Relaxed surfaces of Na2Mg3W5N10 (R3m)

Miller indices refer to the conventional cell with roughly a = 2.9 Å, c = 82.9 Å. A slab's termination, or an adsorbate's site, needn't be the most stable one. Unless it was free, the lattice is the bulk crystal's, which may come from another functional.

A (0001) slab (6 Mg, 20 N, 4 Na and 10 W atoms), relaxed in r2SCAN with the first 32 atoms held:
40
Lattice="2.9278 0 0 0 5.0712 0 0 0 42.3511" pbc="T T F"
W 0 0 10.41
W 1.464 2.536 10.41
N 1.464 0.845 11.715
N 0 3.381 11.715
Mg 0 1.69 13.06
Mg 1.464 4.226 13.06
N 0 0 14.409
N 1.464 2.536 14.409
W 1.464 0.845 15.715
W 0 3.381 15.715
N 0 0 16.891
N 1.464 2.536 16.891
Na 0 1.69 18.608
Na 1.464 4.226 18.608
N 1.464 0.845 20.323
N 0 3.381 20.323
W 0 0 21.499
W 1.464 2.536 21.499
N 1.464 0.845 22.814
N 0 3.381 22.814
Mg 0 1.69 24.125
Mg 1.464 4.226 24.125
N 0 0 25.504
N 1.464 2.536 25.504
W 1.464 0.845 26.784
W 0 3.381 26.784
N 0 0 28.065
N 1.464 2.536 28.065
Mg 0 1.69 29.444
Mg 1.464 4.226 29.444
N 1.464 0.845 30.754
N 0 3.381 30.754
Na 0 0.032 7.58
N 1.464 0.827 9.223
N 0 3.397 9.259
W 1.464 2.544 32.07
W 0 5.06 32.078
N 0 3.377 33.222
N 1.464 0.84 33.252
Na 0 1.681 34.765

A (0001) slab (6 Mg, 20 N, 4 Na and 10 W atoms), relaxed in r2SCAN with the first 35 atoms held:
40
Lattice="2.9278 0 0 0 5.0712 0 0 0 42.3511" pbc="T T F"
Na 0 1.681 6.336
N 1.464 0.84 7.849
N 0 3.377 7.879
W 1.464 2.544 9.031
W 0 5.06 9.023
N 1.464 0.845 10.347
N 0 3.381 10.347
Mg 0 1.69 11.657
Mg 1.464 4.226 11.657
N 0 0 13.036
N 1.464 2.536 13.036
W 1.464 0.845 14.317
W 0 3.381 14.317
N 0 0 15.597
N 1.464 2.536 15.597
Mg 0 1.69 16.977
Mg 1.464 4.226 16.977
N 1.464 0.845 18.287
N 0 3.381 18.287
W 0 0 19.602
W 1.464 2.536 19.602
N 1.464 0.845 20.778
N 0 3.381 20.778
Na 0 1.69 22.493
Na 1.464 4.226 22.493
N 0 0 24.21
N 1.464 2.536 24.21
W 1.464 0.845 25.386
W 0 3.381 25.386
N 0 0 26.692
N 1.464 2.536 26.692
Mg 0 1.69 28.041
Mg 1.464 4.226 28.041
N 1.464 0.845 29.386
N 0 3.381 29.386
W 1.464 2.542 30.735
W 0 5.067 30.662
N 1.464 0.822 31.873
N 0 3.403 31.855
Na 0 0.045 33.509

A (0001) slab with H added as an adsorbate (1 H, 12 Mg, 40 N, 8 Na and 20 W atoms), relaxed in r2SCAN with the first 70 atoms held:
81
Lattice="2.9278 5.0712 0 -2.9278 5.0712 0 0 0 42.3511" pbc="T T F"
Na 0 1.681 6.336
Na 0 6.752 6.336
N -1.464 5.911 7.849
N 1.464 5.911 7.849
N 0 3.377 7.879
N 0 8.448 7.879
W -1.464 2.544 9.031
W 1.464 2.544 9.031
W 0 5.06 9.023
W 0 10.131 9.023
N 0 3.381 10.347
N -1.464 5.916 10.347
N 1.464 5.916 10.347
N 0 8.452 10.347
Mg 0 1.69 11.657
Mg -1.464 4.226 11.657
Mg 1.464 4.226 11.657
Mg 0 6.762 11.657
N 0 0 13.036
N -1.464 2.536 13.036
N 1.464 2.536 13.036
N 0 5.071 13.036
W 0 3.381 14.317
W -1.464 5.916 14.317
W 1.464 5.916 14.317
W 0 8.452 14.317
N 0 0 15.597
N -1.464 2.536 15.597
N 1.464 2.536 15.597
N 0 5.071 15.597
Mg 0 1.69 16.977
Mg -1.464 4.226 16.977
Mg 1.464 4.226 16.977
Mg 0 6.762 16.977
N 0 3.381 18.287
N -1.464 5.916 18.287
N 1.464 5.916 18.287
N 0 8.452 18.287
W 0 0 19.602
W -1.464 2.536 19.602
W 1.464 2.536 19.602
W 0 5.071 19.602
N 0 3.381 20.778
N -1.464 5.916 20.778
N 1.464 5.916 20.778
N 0 8.452 20.778
Na 0 1.69 22.493
Na -1.464 4.226 22.493
Na 1.464 4.226 22.493
Na 0 6.762 22.493
N 0 0 24.21
N -1.464 2.536 24.21
N 1.464 2.536 24.21
N 0 5.071 24.21
W 0 3.381 25.386
W -1.464 5.916 25.386
W 1.464 5.916 25.386
W 0 8.452 25.386
N 0 0 26.692
N -1.464 2.536 26.692
N 1.464 2.536 26.692
N 0 5.071 26.692
Mg 0 1.69 28.041
Mg -1.464 4.226 28.041
Mg 1.464 4.226 28.041
Mg 0 6.762 28.041
N 0 3.381 29.386
N -1.464 5.916 29.386
N 1.464 5.916 29.386
N 0 8.452 29.386
W 0 0 30.676
W 0 5.093 30.679
W -1.445 7.596 30.679
W 1.445 7.596 30.679
N 0 3.381 31.869
N -1.472 5.911 31.875
N 1.472 5.911 31.875
N 0 8.462 31.875
H 0 3.381 32.882
Na 0 6.762 33.403
Na 0 0 33.535

A (0001) slab with H added as an adsorbate (1 H, 12 Mg, 40 N, 8 Na and 20 W atoms), relaxed in r2SCAN with the first 70 atoms held:
81
Lattice="2.9278 5.0712 0 -2.9278 5.0712 0 0 0 42.3511" pbc="T T F"
Na 0 0.032 6.33
Na 0 5.103 6.33
N 0 3.397 8.009
N -1.464 5.898 7.973
N 1.464 5.898 7.973
N 0 8.468 8.009
W 0 0 9.16
W -1.464 2.536 9.16
W 1.464 2.536 9.16
W 0 5.071 9.16
N 0 3.381 10.465
N -1.464 5.916 10.465
N 1.464 5.916 10.465
N 0 8.452 10.465
Mg 0 1.69 11.81
Mg -1.464 4.226 11.81
Mg 1.464 4.226 11.81
Mg 0 6.762 11.81
N 0 0 13.159
N -1.464 2.536 13.159
N 1.464 2.536 13.159
N 0 5.071 13.159
W 0 3.381 14.465
W -1.464 5.916 14.465
W 1.464 5.916 14.465
W 0 8.452 14.465
N 0 0 15.641
N -1.464 2.536 15.641
N 1.464 2.536 15.641
N 0 5.071 15.641
Na 0 1.69 17.358
Na -1.464 4.226 17.358
Na 1.464 4.226 17.358
Na 0 6.762 17.358
N 0 3.381 19.073
N -1.464 5.916 19.073
N 1.464 5.916 19.073
N 0 8.452 19.073
W 0 0 20.249
W -1.464 2.536 20.249
W 1.464 2.536 20.249
W 0 5.071 20.249
N 0 3.381 21.564
N -1.464 5.916 21.564
N 1.464 5.916 21.564
N 0 8.452 21.564
Mg 0 1.69 22.875
Mg -1.464 4.226 22.875
Mg 1.464 4.226 22.875
Mg 0 6.762 22.875
N 0 0 24.254
N -1.464 2.536 24.254
N 1.464 2.536 24.254
N 0 5.071 24.254
W 0 3.381 25.534
W -1.464 5.916 25.534
W 1.464 5.916 25.534
W 0 8.452 25.534
N 0 0 26.815
N -1.464 2.536 26.815
N 1.464 2.536 26.815
N 0 5.071 26.815
Mg 0 1.69 28.194
Mg -1.464 4.226 28.194
Mg 1.464 4.226 28.194
Mg 0 6.762 28.194
N 0 3.381 29.504
N -1.464 5.916 29.504
N 1.464 5.916 29.504
N 0 8.452 29.504
W 0 0.021 30.808
W -1.446 2.525 30.808
W 1.446 2.525 30.808
W 0 5.071 30.806
N 0 3.391 32.003
N -1.455 5.911 32.003
N 1.455 5.911 32.003
N 0 8.452 31.999
H 0 8.453 33.012
Na 0 1.69 33.538
Na 0 5.072 33.668

A (0001) slab (12 Mg, 40 N, 8 Na and 20 W atoms), relaxed in r2SCAN with the first 70 atoms held:
80
Lattice="2.9278 5.0712 0 -2.9278 5.0712 0 0 0 42.3511" pbc="T T F"
Na 0 0.032 6.33
Na 0 5.103 6.33
N 0 3.397 8.009
N -1.464 5.898 7.973
N 1.464 5.898 7.973
N 0 8.468 8.009
W 0 0 9.16
W -1.464 2.536 9.16
W 1.464 2.536 9.16
W 0 5.071 9.16
N 0 3.381 10.465
N -1.464 5.916 10.465
N 1.464 5.916 10.465
N 0 8.452 10.465
Mg 0 1.69 11.81
Mg -1.464 4.226 11.81
Mg 1.464 4.226 11.81
Mg 0 6.762 11.81
N 0 0 13.159
N -1.464 2.536 13.159
N 1.464 2.536 13.159
N 0 5.071 13.159
W 0 3.381 14.465
W -1.464 5.916 14.465
W 1.464 5.916 14.465
W 0 8.452 14.465
N 0 0 15.641
N -1.464 2.536 15.641
N 1.464 2.536 15.641
N 0 5.071 15.641
Na 0 1.69 17.358
Na -1.464 4.226 17.358
Na 1.464 4.226 17.358
Na 0 6.762 17.358
N 0 3.381 19.073
N -1.464 5.916 19.073
N 1.464 5.916 19.073
N 0 8.452 19.073
W 0 0 20.249
W -1.464 2.536 20.249
W 1.464 2.536 20.249
W 0 5.071 20.249
N 0 3.381 21.564
N -1.464 5.916 21.564
N 1.464 5.916 21.564
N 0 8.452 21.564
Mg 0 1.69 22.875
Mg -1.464 4.226 22.875
Mg 1.464 4.226 22.875
Mg 0 6.762 22.875
N 0 0 24.254
N -1.464 2.536 24.254
N 1.464 2.536 24.254
N 0 5.071 24.254
W 0 3.381 25.534
W -1.464 5.916 25.534
W 1.464 5.916 25.534
W 0 8.452 25.534
N 0 0 26.815
N -1.464 2.536 26.815
N 1.464 2.536 26.815
N 0 5.071 26.815
Mg 0 1.69 28.194
Mg -1.464 4.226 28.194
Mg 1.464 4.226 28.194
Mg 0 6.762 28.194
N 0 3.381 29.504
N -1.464 5.916 29.504
N 1.464 5.916 29.504
N 0 8.452 29.504
W 0 5.071 30.792
W -1.453 7.613 30.836
W 1.453 7.613 30.836
W 0 10.129 30.836
N 0 3.402 32.001
N -1.446 5.906 32.001
N 1.446 5.906 32.001
N 0 8.452 31.952
Na 0 1.69 33.52
Na 0 5.071 33.643

A (0001) slab with Cl added as an adsorbate (1 Cl, 12 Mg, 40 N, 8 Na and 20 W atoms), relaxed in r2SCAN with the first 70 atoms held:
81
Lattice="2.9278 5.0712 0 -2.9278 5.0712 0 0 0 42.3511" pbc="T T F"
Na 0 1.681 6.336
Na 0 6.752 6.336
N -1.464 5.911 7.849
N 1.464 5.911 7.849
N 0 3.377 7.879
N 0 8.448 7.879
W -1.464 2.544 9.031
W 1.464 2.544 9.031
W 0 5.06 9.023
W 0 10.131 9.023
N 0 3.381 10.347
N -1.464 5.916 10.347
N 1.464 5.916 10.347
N 0 8.452 10.347
Mg 0 1.69 11.657
Mg -1.464 4.226 11.657
Mg 1.464 4.226 11.657
Mg 0 6.762 11.657
N 0 0 13.036
N -1.464 2.536 13.036
N 1.464 2.536 13.036
N 0 5.071 13.036
W 0 3.381 14.317
W -1.464 5.916 14.317
W 1.464 5.916 14.317
W 0 8.452 14.317
N 0 0 15.597
N -1.464 2.536 15.597
N 1.464 2.536 15.597
N 0 5.071 15.597
Mg 0 1.69 16.977
Mg -1.464 4.226 16.977
Mg 1.464 4.226 16.977
Mg 0 6.762 16.977
N 0 3.381 18.287
N -1.464 5.916 18.287
N 1.464 5.916 18.287
N 0 8.452 18.287
W 0 0 19.602
W -1.464 2.536 19.602
W 1.464 2.536 19.602
W 0 5.071 19.602
N 0 3.381 20.778
N -1.464 5.916 20.778
N 1.464 5.916 20.778
N 0 8.452 20.778
Na 0 1.69 22.493
Na -1.464 4.226 22.493
Na 1.464 4.226 22.493
Na 0 6.762 22.493
N 0 0 24.21
N -1.464 2.536 24.21
N 1.464 2.536 24.21
N 0 5.071 24.21
W 0 3.381 25.386
W -1.464 5.916 25.386
W 1.464 5.916 25.386
W 0 8.452 25.386
N 0 0 26.692
N -1.464 2.536 26.692
N 1.464 2.536 26.692
N 0 5.071 26.692
Mg 0 1.69 28.041
Mg -1.464 4.226 28.041
Mg 1.464 4.226 28.041
Mg 0 6.762 28.041
N 0 3.381 29.386
N -1.464 5.916 29.386
N 1.464 5.916 29.386
N 0 8.452 29.386
W 0 0.002 30.693
W -1.459 2.537 30.723
W 1.459 2.537 30.723
W 0 5.067 30.726
N 0 3.378 31.803
N -1.466 5.911 31.852
N 1.466 5.911 31.852
N 0 8.461 31.865
Na 0 0.018 33.727
Na 0 6.838 33.704
Cl 0 2.327 34.847

A (0001) slab with Cl added as an adsorbate (1 Cl, 12 Mg, 40 N, 8 Na and 20 W atoms), relaxed in r2SCAN with the first 70 atoms held:
81
Lattice="2.9278 5.0712 0 -2.9278 5.0712 0 0 0 42.3511" pbc="T T F"
Na 0 1.681 6.336
Na 0 6.752 6.336
N -1.464 5.911 7.849
N 1.464 5.911 7.849
N 0 3.377 7.879
N 0 8.448 7.879
W -1.464 2.544 9.031
W 1.464 2.544 9.031
W 0 5.06 9.023
W 0 10.131 9.023
N 0 3.381 10.347
N -1.464 5.916 10.347
N 1.464 5.916 10.347
N 0 8.452 10.347
Mg 0 1.69 11.657
Mg -1.464 4.226 11.657
Mg 1.464 4.226 11.657
Mg 0 6.762 11.657
N 0 0 13.036
N -1.464 2.536 13.036
N 1.464 2.536 13.036
N 0 5.071 13.036
W 0 3.381 14.317
W -1.464 5.916 14.317
W 1.464 5.916 14.317
W 0 8.452 14.317
N 0 0 15.597
N -1.464 2.536 15.597
N 1.464 2.536 15.597
N 0 5.071 15.597
Mg 0 1.69 16.977
Mg -1.464 4.226 16.977
Mg 1.464 4.226 16.977
Mg 0 6.762 16.977
N 0 3.381 18.287
N -1.464 5.916 18.287
N 1.464 5.916 18.287
N 0 8.452 18.287
W 0 0 19.602
W -1.464 2.536 19.602
W 1.464 2.536 19.602
W 0 5.071 19.602
N 0 3.381 20.778
N -1.464 5.916 20.778
N 1.464 5.916 20.778
N 0 8.452 20.778
Na 0 1.69 22.493
Na -1.464 4.226 22.493
Na 1.464 4.226 22.493
Na 0 6.762 22.493
N 0 0 24.21
N -1.464 2.536 24.21
N 1.464 2.536 24.21
N 0 5.071 24.21
W 0 3.381 25.386
W -1.464 5.916 25.386
W 1.464 5.916 25.386
W 0 8.452 25.386
N 0 0 26.692
N -1.464 2.536 26.692
N 1.464 2.536 26.692
N 0 5.071 26.692
Mg 0 1.69 28.041
Mg -1.464 4.226 28.041
Mg 1.464 4.226 28.041
Mg 0 6.762 28.041
N 0 3.381 29.386
N -1.464 5.916 29.386
N 1.464 5.916 29.386
N 0 8.452 29.386
W -0.001 0 30.696
W -1.46 2.539 30.724
W 1.46 2.539 30.721
W 0 5.066 30.724
N 0.005 3.388 31.805
N 0.009 8.467 31.841
N -1.468 5.916 31.86
N 1.473 5.922 31.86
Na -0.048 6.794 33.651
Na 2.873 5.078 33.781
Cl 1.303 3.338 34.948

A (0001) slab (12 Mg, 40 N, 8 Na and 20 W atoms), relaxed in r2SCAN with the first 70 atoms held:
80
Lattice="2.9278 5.0712 0 -2.9278 5.0712 0 0 0 42.3511" pbc="T T F"
Na 0 1.681 6.336
Na 0 6.752 6.336
N -1.464 5.911 7.849
N 1.464 5.911 7.849
N 0 3.377 7.879
N 0 8.448 7.879
W -1.464 2.544 9.031
W 1.464 2.544 9.031
W 0 5.06 9.023
W 0 10.131 9.023
N 0 3.381 10.347
N -1.464 5.916 10.347
N 1.464 5.916 10.347
N 0 8.452 10.347
Mg 0 1.69 11.657
Mg -1.464 4.226 11.657
Mg 1.464 4.226 11.657
Mg 0 6.762 11.657
N 0 0 13.036
N -1.464 2.536 13.036
N 1.464 2.536 13.036
N 0 5.071 13.036
W 0 3.381 14.317
W -1.464 5.916 14.317
W 1.464 5.916 14.317
W 0 8.452 14.317
N 0 0 15.597
N -1.464 2.536 15.597
N 1.464 2.536 15.597
N 0 5.071 15.597
Mg 0 1.69 16.977
Mg -1.464 4.226 16.977
Mg 1.464 4.226 16.977
Mg 0 6.762 16.977
N 0 3.381 18.287
N -1.464 5.916 18.287
N 1.464 5.916 18.287
N 0 8.452 18.287
W 0 0 19.602
W -1.464 2.536 19.602
W 1.464 2.536 19.602
W 0 5.071 19.602
N 0 3.381 20.778
N -1.464 5.916 20.778
N 1.464 5.916 20.778
N 0 8.452 20.778
Na 0 1.69 22.493
Na -1.464 4.226 22.493
Na 1.464 4.226 22.493
Na 0 6.762 22.493
N 0 0 24.21
N -1.464 2.536 24.21
N 1.464 2.536 24.21
N 0 5.071 24.21
W 0 3.381 25.386
W -1.464 5.916 25.386
W 1.464 5.916 25.386
W 0 8.452 25.386
N 0 0 26.692
N -1.464 2.536 26.692
N 1.464 2.536 26.692
N 0 5.071 26.692
Mg 0 1.69 28.041
Mg -1.464 4.226 28.041
Mg 1.464 4.226 28.041
Mg 0 6.762 28.041
N 0 3.381 29.386
N -1.464 5.916 29.386
N 1.464 5.916 29.386
N 0 8.452 29.386
W 0 0 30.663
W -1.453 2.542 30.709
W 1.453 2.542 30.709
W 0 5.058 30.709
N 0 3.381 31.826
N -1.482 5.906 31.875
N 1.482 5.906 31.875
N 0 8.473 31.875
Na 0 6.762 33.392
Na 0 0 33.51

A (0001) slab with H added as an adsorbate (1 H, 12 Mg, 40 N, 8 Na and 20 W atoms), relaxed in HSE06+D4 with the first 70 atoms held:
81
Lattice="2.9278 5.0712 0 -2.9278 5.0712 0 0 0 42.3511" pbc="T T F"
Na 0 1.681 6.336
Na 0 6.752 6.336
N -1.464 5.911 7.849
N 1.464 5.911 7.849
N 0 3.377 7.879
N 0 8.448 7.879
W -1.464 2.544 9.031
W 1.464 2.544 9.031
W 0 5.06 9.023
W 0 10.131 9.023
N 0 3.381 10.347
N -1.464 5.916 10.347
N 1.464 5.916 10.347
N 0 8.452 10.347
Mg 0 1.69 11.657
Mg -1.464 4.226 11.657
Mg 1.464 4.226 11.657
Mg 0 6.762 11.657
N 0 0 13.036
N -1.464 2.536 13.036
N 1.464 2.536 13.036
N 0 5.071 13.036
W 0 3.381 14.317
W -1.464 5.916 14.317
W 1.464 5.916 14.317
W 0 8.452 14.317
N 0 0 15.597
N -1.464 2.536 15.597
N 1.464 2.536 15.597
N 0 5.071 15.597
Mg 0 1.69 16.977
Mg -1.464 4.226 16.977
Mg 1.464 4.226 16.977
Mg 0 6.762 16.977
N 0 3.381 18.287
N -1.464 5.916 18.287
N 1.464 5.916 18.287
N 0 8.452 18.287
W 0 0 19.602
W -1.464 2.536 19.602
W 1.464 2.536 19.602
W 0 5.071 19.602
N 0 3.381 20.778
N -1.464 5.916 20.778
N 1.464 5.916 20.778
N 0 8.452 20.778
Na 0 1.69 22.493
Na -1.464 4.226 22.493
Na 1.464 4.226 22.493
Na 0 6.762 22.493
N 0 0 24.21
N -1.464 2.536 24.21
N 1.464 2.536 24.21
N 0 5.071 24.21
W 0 3.381 25.386
W -1.464 5.916 25.386
W 1.464 5.916 25.386
W 0 8.452 25.386
N 0 0 26.692
N -1.464 2.536 26.692
N 1.464 2.536 26.692
N 0 5.071 26.692
Mg 0 1.69 28.041
Mg -1.464 4.226 28.041
Mg 1.464 4.226 28.041
Mg 0 6.762 28.041
N 0 3.381 29.386
N -1.464 5.916 29.386
N 1.464 5.916 29.386
N 0 8.452 29.386
W 0 0 30.655
W 0 5.093 30.658
W -1.445 7.596 30.658
W 1.445 7.596 30.658
N 0 3.381 31.838
N -1.473 5.911 31.845
N 1.473 5.911 31.845
N 0 8.462 31.845
H 0 3.381 32.848
Na 0 6.762 33.355
Na 0 0 33.489

A (0001) slab (12 Mg, 40 N, 8 Na and 20 W atoms), relaxed in HSE06+D4 with the first 70 atoms held:
80
Lattice="2.9278 5.0712 0 -2.9278 5.0712 0 0 0 42.3511" pbc="T T F"
Na 0 1.681 6.336
Na 0 6.752 6.336
N -1.464 5.911 7.849
N 1.464 5.911 7.849
N 0 3.377 7.879
N 0 8.448 7.879
W -1.464 2.544 9.031
W 1.464 2.544 9.031
W 0 5.06 9.023
W 0 10.131 9.023
N 0 3.381 10.347
N -1.464 5.916 10.347
N 1.464 5.916 10.347
N 0 8.452 10.347
Mg 0 1.69 11.657
Mg -1.464 4.226 11.657
Mg 1.464 4.226 11.657
Mg 0 6.762 11.657
N 0 0 13.036
N -1.464 2.536 13.036
N 1.464 2.536 13.036
N 0 5.071 13.036
W 0 3.381 14.317
W -1.464 5.916 14.317
W 1.464 5.916 14.317
W 0 8.452 14.317
N 0 0 15.597
N -1.464 2.536 15.597
N 1.464 2.536 15.597
N 0 5.071 15.597
Mg 0 1.69 16.977
Mg -1.464 4.226 16.977
Mg 1.464 4.226 16.977
Mg 0 6.762 16.977
N 0 3.381 18.287
N -1.464 5.916 18.287
N 1.464 5.916 18.287
N 0 8.452 18.287
W 0 0 19.602
W -1.464 2.536 19.602
W 1.464 2.536 19.602
W 0 5.071 19.602
N 0 3.381 20.778
N -1.464 5.916 20.778
N 1.464 5.916 20.778
N 0 8.452 20.778
Na 0 1.69 22.493
Na -1.464 4.226 22.493
Na 1.464 4.226 22.493
Na 0 6.762 22.493
N 0 0 24.21
N -1.464 2.536 24.21
N 1.464 2.536 24.21
N 0 5.071 24.21
W 0 3.381 25.386
W -1.464 5.916 25.386
W 1.464 5.916 25.386
W 0 8.452 25.386
N 0 0 26.692
N -1.464 2.536 26.692
N 1.464 2.536 26.692
N 0 5.071 26.692
Mg 0 1.69 28.041
Mg -1.464 4.226 28.041
Mg 1.464 4.226 28.041
Mg 0 6.762 28.041
N 0 3.381 29.386
N -1.464 5.916 29.386
N 1.464 5.916 29.386
N 0 8.452 29.386
W 0 0 30.641
W -1.45 2.544 30.688
W 1.45 2.544 30.688
W 0 5.055 30.688
N 0 3.381 31.794
N -1.483 5.905 31.843
N 1.483 5.905 31.843
N 0 8.474 31.843
Na 0 6.762 33.338
Na 0 0 33.462

A (0001) slab with Cl added as an adsorbate (1 Cl, 12 Mg, 40 N, 8 Na and 20 W atoms), relaxed in HSE06+D4 with the first 70 atoms held:
81
Lattice="2.9278 5.0712 0 -2.9278 5.0712 0 0 0 42.3511" pbc="T T F"
Na 0 1.681 6.336
Na 0 6.752 6.336
N -1.464 5.911 7.849
N 1.464 5.911 7.849
N 0 3.377 7.879
N 0 8.448 7.879
W -1.464 2.544 9.031
W 1.464 2.544 9.031
W 0 5.06 9.023
W 0 10.131 9.023
N 0 3.381 10.347
N -1.464 5.916 10.347
N 1.464 5.916 10.347
N 0 8.452 10.347
Mg 0 1.69 11.657
Mg -1.464 4.226 11.657
Mg 1.464 4.226 11.657
Mg 0 6.762 11.657
N 0 0 13.036
N -1.464 2.536 13.036
N 1.464 2.536 13.036
N 0 5.071 13.036
W 0 3.381 14.317
W -1.464 5.916 14.317
W 1.464 5.916 14.317
W 0 8.452 14.317
N 0 0 15.597
N -1.464 2.536 15.597
N 1.464 2.536 15.597
N 0 5.071 15.597
Mg 0 1.69 16.977
Mg -1.464 4.226 16.977
Mg 1.464 4.226 16.977
Mg 0 6.762 16.977
N 0 3.381 18.287
N -1.464 5.916 18.287
N 1.464 5.916 18.287
N 0 8.452 18.287
W 0 0 19.602
W -1.464 2.536 19.602
W 1.464 2.536 19.602
W 0 5.071 19.602
N 0 3.381 20.778
N -1.464 5.916 20.778
N 1.464 5.916 20.778
N 0 8.452 20.778
Na 0 1.69 22.493
Na -1.464 4.226 22.493
Na 1.464 4.226 22.493
Na 0 6.762 22.493
N 0 0 24.21
N -1.464 2.536 24.21
N 1.464 2.536 24.21
N 0 5.071 24.21
W 0 3.381 25.386
W -1.464 5.916 25.386
W 1.464 5.916 25.386
W 0 8.452 25.386
N 0 0 26.692
N -1.464 2.536 26.692
N 1.464 2.536 26.692
N 0 5.071 26.692
Mg 0 1.69 28.041
Mg -1.464 4.226 28.041
Mg 1.464 4.226 28.041
Mg 0 6.762 28.041
N 0 3.381 29.386
N -1.464 5.916 29.386
N 1.464 5.916 29.386
N 0 8.452 29.386
W 0 0.001 30.675
W -1.459 2.537 30.705
W 1.46 2.538 30.703
W 0.001 5.067 30.705
N 0.005 3.389 31.774
N -1.469 5.914 31.828
N 1.474 5.92 31.829
N 0.01 8.468 31.809
Na -0.047 6.79 33.616
Na 2.871 5.08 33.751
Cl 1.302 3.335 34.893

A (0001) slab with Cl added as an adsorbate (1 Cl, 12 Mg, 40 N, 8 Na and 20 W atoms), relaxed in HSE06+D4 with the first 70 atoms held:
81
Lattice="2.9278 5.0712 0 -2.9278 5.0712 0 0 0 42.3511" pbc="T T F"
Na 0 1.681 6.336
Na 0 6.752 6.336
N -1.464 5.911 7.849
N 1.464 5.911 7.849
N 0 3.377 7.879
N 0 8.448 7.879
W -1.464 2.544 9.031
W 1.464 2.544 9.031
W 0 5.06 9.023
W 0 10.131 9.023
N 0 3.381 10.347
N -1.464 5.916 10.347
N 1.464 5.916 10.347
N 0 8.452 10.347
Mg 0 1.69 11.657
Mg -1.464 4.226 11.657
Mg 1.464 4.226 11.657
Mg 0 6.762 11.657
N 0 0 13.036
N -1.464 2.536 13.036
N 1.464 2.536 13.036
N 0 5.071 13.036
W 0 3.381 14.317
W -1.464 5.916 14.317
W 1.464 5.916 14.317
W 0 8.452 14.317
N 0 0 15.597
N -1.464 2.536 15.597
N 1.464 2.536 15.597
N 0 5.071 15.597
Mg 0 1.69 16.977
Mg -1.464 4.226 16.977
Mg 1.464 4.226 16.977
Mg 0 6.762 16.977
N 0 3.381 18.287
N -1.464 5.916 18.287
N 1.464 5.916 18.287
N 0 8.452 18.287
W 0 0 19.602
W -1.464 2.536 19.602
W 1.464 2.536 19.602
W 0 5.071 19.602
N 0 3.381 20.778
N -1.464 5.916 20.778
N 1.464 5.916 20.778
N 0 8.452 20.778
Na 0 1.69 22.493
Na -1.464 4.226 22.493
Na 1.464 4.226 22.493
Na 0 6.762 22.493
N 0 0 24.21
N -1.464 2.536 24.21
N 1.464 2.536 24.21
N 0 5.071 24.21
W 0 3.381 25.386
W -1.464 5.916 25.386
W 1.464 5.916 25.386
W 0 8.452 25.386
N 0 0 26.692
N -1.464 2.536 26.692
N 1.464 2.536 26.692
N 0 5.071 26.692
Mg 0 1.69 28.041
Mg -1.464 4.226 28.041
Mg 1.464 4.226 28.041
Mg 0 6.762 28.041
N 0 3.381 29.386
N -1.464 5.916 29.386
N 1.464 5.916 29.386
N 0 8.452 29.386
W 0 0.001 30.671
W -1.459 2.537 30.704
W 1.459 2.537 30.704
W 0 5.068 30.707
N 0 3.38 31.77
N -1.468 5.91 31.82
N 1.468 5.91 31.82
N 0 8.463 31.833
Na 0 0.011 33.696
Na 0 6.84 33.67
Cl 0 2.322 34.789
